Relaxed point defects in Ca3In2Ge3O12 (Ia-3d)

Each is one defect in a periodic cell, named by the atoms that it adds and removes. Nearby atoms may have rearranged, and its site needn't be the most stable one. Unless it was free, the lattice is the bulk crystal's, which may come from another functional.

One O vacancy (Ca12Ge12In8O47), relaxed in r2SCAN:
79
Lattice="6.3008 6.3008 -6.3008 6.3008 6.3008 6.3008 6.3008 -6.3008 6.3008" pbc="T T T"
O 7.465 3.85 -3.592
Ca 7.871 6.29 -3.155
O 9.909 5.128 -2.464
O 5.87 5.647 -1.945
Ca 6.287 3.18 -1.584
O 8.778 2.719 -1.165
O 3.849 3.611 -1.159
O 10.14 9.028 -1.155
O 8.299 6.735 -0.687
O 11.9 4.306 -0.461
In 6.299 0.038 -0.022
Ca 3.125 1.582 -0.038
Ge 9.458 1.578 0.002
Ca 9.47 4.724 0.023
Ge 9.452 7.887 0.003
In 6.349 6.312 0.082
O 5.592 2.004 0.432
O 6.998 4.301 0.439
O 11.912 10.62 0.426
O 1.985 -0.429 0.69
O 8.29 0.447 0.691
O 10.62 6.759 0.691
O 10.162 2.698 1.167
Ge 6.295 3.146 1.58
Ca 12.588 3.141 1.583
Ge 12.601 9.46 1.568
O 5.868 -0.654 1.978
O 12.17 0.672 1.975
O 13.018 5.598 1.989
O 9.04 5.128 2.443
O 9.895 -1.156 2.473
O 3.583 1.161 2.46
O 7.458 2.448 2.709
O 5.128 3.838 2.712
O 11.431 8.779 2.701
Ge 7.775 6.369 2.907
Ge 14.151 6.304 3.143
Ge 4.726 0.013 3.156
Ca 7.893 0.028 3.16
Ge 11.041 0.007 3.163
In 15.742 3.143 3.154
In 9.445 3.174 3.152
Ca 10.966 6.31 3.153
O 7.453 -2.415 3.588
O 13.762 2.439 3.609
O 11.445 3.824 3.624
O 15.286 5.139 3.844
O 8.965 7.464 3.784
O 9.91 1.181 3.856
O 6.723 5.652 4.237
O 5.865 0.701 4.316
O 13.029 7.025 4.297
Ge 6.307 -3.157 4.71
Ca 6.316 3.178 4.72
Ge 12.614 3.143 4.75
O 8.748 3.587 5.151
O 8.314 -0.42 5.633
O 10.608 5.879 5.6
O 16.91 6.741 5.594
O 6.996 -4.296 5.866
O 13.298 4.346 5.852
O 11.958 2 5.951
In 6.319 6.301 6.249
Ge 9.474 -1.562 6.319
In 6.305 0.001 6.301
Ca 9.462 1.588 6.309
Ge 9.443 4.744 6.287
Ca 15.757 4.734 6.318
O 7 1.993 6.742
O 10.644 -0.425 7.037
O 8.763 -2.701 7.467
O 15.005 2.705 7.455
O 10.151 3.62 7.461
Ca 12.562 3.334 7.866
O 9.005 1.157 8.757
In 9.458 3.143 9.447
Ca 10.972 -0.045 9.507
In 15.734 3.143 9.452
O 11.492 2.41 9.826
